Relaxed structures: amorphous Ge34S66

A learned potential made each cell by melting and quenching, and set its density. DFT then relaxed only the atoms.

A cell of the glass (Ge27S53), relaxed in r2SCAN-D3:
80
Lattice="13.3646 0 0 0 13.3646 0 0 0 13.3646" pbc="T T T"
S 1.76 10.433 0.018
S 6.004 0.422 0.342
S 13.234 5.428 0.408
S 7.917 2.913 1.422
S 12.305 2.204 1.472
S 7.807 7.528 1.599
Ge 9.985 7.171 1.734
Ge 5.951 1.956 1.941
Ge 12.352 4.317 2.137
S 4.287 3.461 2.161
S 10.339 5.159 2.679
Ge 12.698 0.683 3.106
S 10.859 10.841 3.323
Ge 10.528 8.64 3.606
S 0.521 4.729 3.724
Ge 7.305 7.496 3.752
S 5.62 0.918 3.884
S 6.684 5.384 4.029
S 5.681 8.965 3.993
Ge 4.076 2.509 4.166
S 0.515 9.58 4.235
S 2.086 1.492 4.416
S 12.67 7.935 4.359
S 3.092 6.403 4.757
S 12.036 1.807 5.036
Ge 0.51 2.961 5.114
S 9.052 7.973 5.105
S 11.022 11.579 5.226
Ge 5.033 5.598 5.473
Ge 13.038 10.772 5.971
S 4.599 3.504 6.115
Ge 5.273 8.895 6.21
S 1.255 12.267 6.356
S 3.157 9.377 6.612
Ge 13.18 7.449 6.706
Ge 2.52 7.186 6.838
S 11.41 6.047 6.953
S 5.823 6.928 7.125
S 6.235 10.721 7.119
S 1.025 3.604 7.193
S 8.248 10.355 7.328
S 12.454 9.397 7.61
Ge 1.216 12.708 8.569
S 2.976 0.69 8.82
Ge 13.15 2.552 8.76
S 12.658 0.39 8.919
S 11.012 3.107 8.886
Ge 10.956 5.31 9.012
S 4.312 4.724 9.101
Ge 2.409 6.121 9.269
S 8.765 5.665 9.396
Ge 8.182 10.453 9.55
S 1.244 10.849 9.765
S 3.529 8.101 9.93
S 7.492 12.512 10.131
S 6.795 8.878 10.262
S 12.339 6.35 10.416
S 0.887 3.261 10.571
S 10.105 10.549 10.726
Ge 2.446 1.679 10.771
S 7.764 2.309 10.944
S 4.571 11.692 11.06
Ge 8.285 4.458 11.226
Ge 4.607 4.554 11.246
Ge 2.39 11.574 11.556
S 4.243 2.423 11.831
Ge 5.831 10.03 11.924
Ge 8.735 11.907 11.883
Ge 3.249 7.722 12.049
S 1.631 0.196 12.223
S 6.5 5.415 12.171
Ge 11.503 5.856 12.433
S 10.129 4.128 12.478
S 3.055 5.558 12.517
S 1.25 8.561 12.739
S 9.673 0.163 13.053
Ge 7.856 1.499 13.064
S 10.581 7.774 13.062
S 4.834 8.63 13.316
S 7.439 10.767 13.301

A cell of the glass (Ge27S52), relaxed in r2SCAN-D3:
79
Lattice="13.3073 0 0 0 13.3073 0 0 0 13.3073" pbc="T T T"
S 1.871 4.477 0.125
S 8.682 7.333 0.524
S 12.713 1.849 0.58
S 6.754 0.834 0.79
Ge 3.272 1.559 0.912
S 13.213 11.383 0.949
S 3.424 3.836 1.322
Ge 8.317 3.716 1.693
S 3.27 10.396 1.77
Ge 0.102 0.148 1.865
S 5.083 0.604 1.981
S 8.254 1.507 2.023
Ge 10.451 6.707 1.997
S 5.073 7.345 2.105
S 10.306 4.41 2.217
S 0.556 8.083 2.185
Ge 1.146 10.221 2.373
S 2.065 0.678 2.675
S 6.68 4.352 3.122
Ge 4.192 9.049 3.27
S 11.826 0.272 3.43
Ge 6.6 6.525 3.46
S 8.596 7.625 3.566
S 10.451 10.207 3.607
S 1.028 5.145 3.815
S 5.804 10.253 4.186
Ge 1.028 7.34 4.256
Ge 12.077 11.598 4.359
S 0.867 10.943 4.47
S 2.969 8.295 4.975
S 8.026 12.62 5.122
Ge 11.54 5.876 5.346
Ge 9.471 10.998 5.442
S 0.637 1.974 5.622
S 10.119 2.389 5.564
S 6.267 6.816 5.728
Ge 1.103 4.073 5.815
Ge 8.46 7.461 5.821
S 12.895 7.777 5.828
Ge 5.691 9.381 6.284
S 3.192 4.665 6.361
Ge 8.751 0.971 6.467
S 11.317 11.69 6.474
S 6.722 1.924 6.715
S 8.228 9.543 6.733
S 9.873 6.41 7.014
Ge 12.047 2.204 7.078
S 12.653 4.641 7.144
S 9.39 0.069 8.438
Ge 5.712 0.924 8.429
S 3.598 1.613 8.366
Ge 3.746 3.874 8.37
S 5.671 12.012 8.355
S 5.901 4.405 8.584
S 4.542 7.398 8.959
S 9.465 3.7 9.108
S 2.706 10.443 9.607
Ge 8.654 1.707 9.706
S 2.188 4.765 9.692
Ge 5.787 5.985 10.133
Ge 4.571 11.493 10.289
S 6.613 1.483 10.419
S 7.852 6.759 10.415
S 12.897 2.879 10.507
Ge 3.723 8.714 10.551
Ge 10.841 3.527 10.836
S 5.495 9.771 11.394
S 1.261 13.1 11.38
S 11.015 13.258 11.386
Ge 2.989 1.422 11.597
Ge 2.889 5.501 11.706
Ge 12.922 1.067 11.834
S 9.756 1.54 11.787
S 10.918 5.431 11.896
S 2.295 7.663 11.889
S 4.496 12.956 11.897
S 5.045 5.254 12.084
Ge 8.717 5.829 12.265
S 7.782 3.885 12.799

A cell of the glass (Ge27S52), relaxed in r2SCAN-D3:
79
Lattice="13.3073 0 0 0 13.3073 0 0 0 13.3073" pbc="T T T"
S 12.806 10.308 0.075
S 9.262 10.226 0.295
S 3.031 10.653 0.446
S 2.877 3.214 0.458
Ge 4.34 8.857 0.506
S 8.609 6.457 0.826
S 12.732 1.534 0.971
Ge 1.019 2.978 1.597
Ge 9.377 8.367 1.555
S 6.362 0.583 1.86
S 5.835 4.353 1.928
Ge 6.58 6.613 1.955
S 13.26 4.846 2.145
S 11.377 7.559 2.083
Ge 12.776 9.253 2.07
Ge 8.341 11.135 2.112
S 6.199 11.847 2.098
S 13.112 13.169 2.088
Ge 2.789 9.981 2.559
S 1.349 8.284 2.688
S 4.663 8.77 2.711
S 9.57 12.861 2.823
S 8.399 9.295 3.367
Ge 7.87 0.82 3.495
S 12.243 10.682 3.713
S 1.583 2.396 3.782
S 8.624 2.871 3.76
Ge 6.72 4.021 3.881
S 2.57 11.597 4.008
Ge 13.163 0.79 4.125
Ge 13.118 3.968 4.174
S 7.473 6.096 4.333
S 11.655 2.353 4.627
Ge 0.726 10.9 5.084
S 5.174 3.105 5.212
S 7.141 13.201 5.398
S 13.195 5.598 5.581
S 0.228 12.944 5.939
Ge 7.817 7.456 6.301
Ge 6.31 1.663 6.454
S 1.056 9.389 6.59
Ge 11.495 5.021 7.12
S 10.596 7.308 7.107
S 5.881 10.655 7.286
S 10.594 0.146 7.461
S 7.886 2.798 7.528
S 6.839 5.892 7.606
S 4.735 0.851 7.81
S 0.348 2.054 8.409
S 2.136 12.028 8.449
Ge 8.944 1.169 8.56
Ge 0.193 10.601 8.571
Ge 5.85 12.44 8.673
S 12.859 6.19 8.989
Ge 11.794 1.047 9.114
Ge 5.695 9.579 9.223
Ge 10.869 7.252 9.322
S 4.257 7.914 9.397
Ge 1.287 0.347 9.58
Ge 7.536 6.522 9.611
S 7.749 8.747 9.717
S 7.737 13.023 9.697
S 10.195 2.238 10.07
S 9.533 5.717 10.205
S 1.27 9.289 10.323
S 2.452 4.831 10.485
S 5.119 11.339 10.47
S 10.957 9.076 10.563
S 12.718 13.012 10.633
S 2.791 1.105 11.05
Ge 0.343 5.401 10.962
S 6.249 5.505 11.132
Ge 4.968 7.282 11.435
Ge 1.954 3.022 11.719
Ge 12.944 8.841 11.66
S 13.047 3.406 11.808
S 6.106 8.91 12.498
S 13 6.768 12.555
S 3.403 6.994 12.96

A cell of the glass (Ge27S53), relaxed in r2SCAN-D3:
80
Lattice="13.3646 0 0 0 13.3646 0 0 0 13.3646" pbc="T T T"
Ge 0.699 4.942 0.43
S 1.985 3.161 0.797
Ge 12.828 12.495 0.917
S 12.108 1.227 1.138
Ge 10.102 10.105 1.438
S 1.703 12.544 1.379
S 11.174 7.97 1.482
S 3.892 6.426 1.704
S 4.407 10.422 1.985
S 1.046 8.922 2.146
S 7.227 12.531 2.14
S 0.265 5.639 2.515
S 11.882 11.304 2.454
Ge 2.316 10.827 2.575
Ge 2.014 6.917 2.765
Ge 5.387 12.001 3.256
S 4.065 0.402 3.655
Ge 4.815 6.46 3.721
S 9.27 9.696 3.661
Ge 8.196 11.568 3.943
S 6.322 8.037 3.966
S 9.515 5.935 4.215
S 5.99 4.712 4.324
S 2.301 10.756 4.823
S 9.403 13.21 4.84
Ge 7.452 6.342 4.861
S 2.839 6.891 4.877
S 6.313 11.259 5.125
Ge 2.874 12.878 5.314
S 1.004 0.663 5.628
S 0.198 4.334 5.615
S 12.26 10.874 5.84
Ge 9.82 5.881 6.445
Ge 10.431 12.028 6.384
S 3.573 3.443 6.536
Ge 2.035 5.073 6.645
Ge 13.272 12.546 6.891
S 7.791 6.553 7.051
S 9.061 10.38 7.139
S 4.236 12.943 7.089
S 10.376 3.853 7.185
S 11.572 7.016 7.16
Ge 12.326 4.893 7.397
S 11.429 0.222 7.625
S 1.124 11.637 8.521
S 5.921 10.038 8.673
Ge 3.612 3.186 8.766
Ge 2.798 13.083 8.769
Ge 1.653 6.305 8.889
Ge 8.016 10.814 9.035
S 1.947 1.708 9.217
S 5.657 2.368 9.192
S 0.085 4.572 9.232
S 7.814 12.987 9.507
S 3.405 5.104 9.804
S 6.262 7.286 10.325
S 9.175 9.608 10.548
Ge 4.788 10.584 10.52
S 11.706 1.526 10.745
S 3.856 12.57 10.687
S 3.351 8.871 10.823
Ge 11.052 12.616 10.925
S 8.219 4.107 11.047
Ge 6.317 2.912 11.266
Ge 7.441 8.706 11.578
S 1.68 9.872 11.597
Ge 7.698 12.919 11.724
Ge 6.917 5.749 11.833
S 6.305 10.652 12.246
S 12.81 11.772 12.217
S 1.618 2.174 12.393
S 6.33 1.089 12.594
Ge 12.713 2.139 12.567
S 5.267 4.414 12.56
S 1.859 6.521 12.651
S 12.189 4.334 12.847
S 9.521 12.891 12.806
S 11.912 8.057 12.966
Ge 0.779 8.419 13.079
S 7.908 7.258 13.206

A cell of the glass (Ge27S52), relaxed in r2SCAN-D3:
79
Lattice="13.3073 0 0 0 13.3073 0 0 0 13.3073" pbc="T T T"
Ge 13.144 7.946 0.215
S 9.731 1.862 0.347
S 4.884 7.786 0.393
S 7.655 5.506 0.502
S 3.192 11.888 0.63
S 6.152 0.974 0.695
Ge 9.685 6.497 0.824
S 0.413 6.033 1.124
S 2.003 1.849 1.312
S 11.938 9.324 1.447
S 6.277 10.836 1.606
S 8.539 8.467 2.085
Ge 2.045 13.101 2.09
S 10.321 4.762 2.257
Ge 5.977 8.627 2.337
S 13.208 12.512 2.368
Ge 12.305 5.454 2.812
S 13.287 3.656 3.741
Ge 12.248 8.966 3.664
S 10.049 1.579 3.994
Ge 8.577 12.972 4.093
Ge 8.752 8.778 4.247
S 2.724 12.773 4.191
Ge 0.657 11.956 4.372
S 12.081 6.924 4.459
S 0.84 9.723 4.531
S 6.442 0.624 4.573
S 3.732 4.379 4.6
S 10.583 10.01 4.689
Ge 1.58 4.136 5.21
S 7.189 10.085 5.217
S 8.251 6.905 5.391
S 4.459 7.949 5.553
Ge 9.841 1.78 6.132
S 12.648 12.572 6.059
Ge 3.708 5.97 6.177
Ge 6.597 8.174 6.215
S 1.855 2.217 6.367
S 1.476 6.046 6.373
Ge 7.043 0.873 6.643
S 9.065 12.982 6.638
Ge 13.296 1.195 7.02
S 8.09 2.853 7.001
S 11.617 2.625 7.22
S 4.71 5.22 8.012
S 5.609 0.209 8.137
S 10.927 8.125 8.119
S 6.824 8.367 8.406
S 0.817 0.451 8.999
S 9.852 6.62 9.036
S 0.888 9.175 9.123
Ge 5.316 6.954 9.278
S 0.05 5.476 9.375
Ge 7.201 12.714 9.707
Ge 12.094 9.156 9.765
S 11.2 11.174 9.859
S 3.965 8.605 9.961
S 10.699 1.005 10.241
Ge 12.5 12.987 10.302
Ge 11.389 5.803 10.402
S 7.332 1.508 10.723
Ge 1.955 8.008 10.684
S 1.436 5.805 10.83
S 6.197 5.731 10.872
S 3.285 1.251 11.403
S 5.44 11.686 11.415
S 10.203 4.436 11.65
S 11.59 7.829 11.659
Ge 11.087 2.372 11.935
S 7.813 8.863 11.901
S 13.238 2.97 12.168
S 0.15 12.658 12.289
Ge 1.343 1.25 12.552
Ge 6.614 7.071 12.628
Ge 7.994 0.76 12.666
S 1.63 8.946 12.706
S 8.827 11.995 12.655
Ge 4.546 13.275 12.783
Ge 7.012 10.717 12.878

A cell of the glass (Ge27S53), relaxed in r2SCAN-D3:
80
Lattice="13.3646 0 0 0 13.3646 0 0 0 13.3646" pbc="T T T"
S 13.084 10.08 0.156
S 10.673 2.528 0.306
S 7.567 6.19 0.465
Ge 12.911 12.262 0.622
Ge 9.516 7.225 0.828
S 0.977 2.88 0.877
S 5.467 9.218 1.147
S 9.369 9.429 1.172
S 10.807 12.468 1.23
S 2.571 6.729 1.27
Ge 10.669 1.14 2.076
S 1.112 12.693 2.17
S 10.59 6.105 2.429
Ge 4.074 7.938 2.397
Ge 0.749 1.502 2.643
S 5.17 1.532 2.756
Ge 4.832 12.52 3.039
S 8.714 1.085 3.075
S 2.764 9.386 3.457
S 6.928 11.411 3.46
S 12.121 1.744 3.614
S 4.98 6.364 3.647
S 7.666 4.417 4.095
Ge 9.121 6.123 4.079
S 10.313 10.998 4.077
S 8.122 8.122 4.166
S 1.881 2.42 4.318
Ge 8.61 12.481 4.263
Ge 4.002 1.646 4.585
Ge 6.212 7.485 5.138
S 4.142 12.97 5.301
Ge 3.068 8.827 5.631
S 4.461 3.489 5.973
S 5.236 9.244 6.041
S 10.045 5.645 6.074
S 2.185 6.882 6.066
Ge 11.151 10.751 6.082
S 12.385 8.943 6.201
S 8.38 0.214 6.274
Ge 8.001 4.777 6.271
S 12.215 12.68 6.28
S 2.226 10.505 6.841
S 6.536 6.29 6.997
S 1.968 0.534 7.691
S 7.833 3.122 7.715
S 9.619 10.361 7.689
Ge 5.594 3.009 7.786
Ge 0.48 9.536 7.838
Ge 9.058 12.444 8.022
S 1.456 4.483 8.293
S 5.419 0.865 8.387
Ge 2.613 6.675 8.409
Ge 12.362 12.85 8.462
S 0.311 1.316 8.598
S 10.42 0.27 9.307
Ge 3.447 0.567 9.337
S 0.777 7.943 9.269
S 13.162 11.035 9.409
S 5.08 4.41 9.52
S 7.319 11.776 9.579
Ge 1.287 3.973 10.358
S 3.975 12.273 10.765
S 2.739 2.061 10.985
S 12.596 3.308 10.953
S 7.543 8.604 11.231
Ge 6.058 12.948 11.175
Ge 4.799 3.082 11.255
S 10.364 10.888 11.357
Ge 8.181 10.683 11.472
S 4.709 7.195 11.56
S 6.463 1.666 11.776
S 1.492 5.6 11.848
S 13.202 0.103 12.13
S 11.02 7.31 12.528
Ge 3.464 5.881 12.806
Ge 12.735 2.167 12.877
S 6.975 11.88 12.906
Ge 6.315 7.85 12.965
Ge 10.988 9.489 12.989
S 4.61 4.011 13.246
